Relaxed structures: P-3m1 Ag2F(10-10) on I41/amd ZrSiO4(110)

3 cells of Ag2F(10-10) on 2 of ZrSiO4(110), with [0001] along [001]; the film is strained by +4.9% and +4.8% in the plane and −5.2% along its normal. The learned potential PET-MAD placed the film on the substrate, for up to three pairs of terminations. DFT then relaxed up to 6 Å on each side of the interface, with the rest of the substrate held and the rest of the film rigid, and the same atoms of each slab alone.

The strained slab of P-3m1 Ag2F(10-10) alone (30 Ag and 15 F atoms), relaxed in r2SCAN+rVV10:
45
Lattice="3.233 5.0422 0 -7.8639 5.0422 0 0 0 24" pbc="T T F"
F -0.007 3.601 6.678
F -2.628 5.281 6.679
F -5.249 6.963 6.678
Ag 0.352 1.272 6.86
Ag -2.272 2.952 6.859
Ag -4.893 4.634 6.859
Ag 2.114 4.024 7.643
Ag -0.509 5.704 7.646
Ag -3.128 7.385 7.644
Ag -1.421 1.393 8.984
Ag -4.043 3.075 8.984
Ag -6.664 4.755 8.985
F 0.9 2.134 9.386
F -1.722 3.814 9.386
F -4.342 5.496 9.385
Ag 0.418 4.27 10.28
Ag -2.203 5.951 10.28
Ag -4.825 7.632 10.281
Ag 2.858 5.18 11.278
Ag 0.237 6.861 11.278
Ag -2.385 8.541 11.278
F -0.753 2.412 11.935
F -3.375 4.093 11.935
F -5.996 5.773 11.935
Ag 1.516 3.134 12.778
Ag -1.106 4.814 12.778
Ag -3.727 6.495 12.778
Ag 1.415 5.821 13.643
Ag -1.206 7.502 13.643
Ag -3.827 9.183 13.643
F 0.31 1.211 14.61
F -2.311 2.892 14.61
F -4.932 4.572 14.61
Ag 0.019 3.678 15.051
Ag -2.602 5.359 15.051
Ag -5.223 7.04 15.051
Ag 2.342 4.418 16.377
Ag -0.279 6.099 16.377
Ag -2.9 7.78 16.377
Ag 0.866 2.114 17.163
Ag -1.755 3.795 17.163
Ag -4.376 5.475 17.163
F -1.392 1.469 17.362
F -4.014 3.15 17.362
F -6.635 4.831 17.362
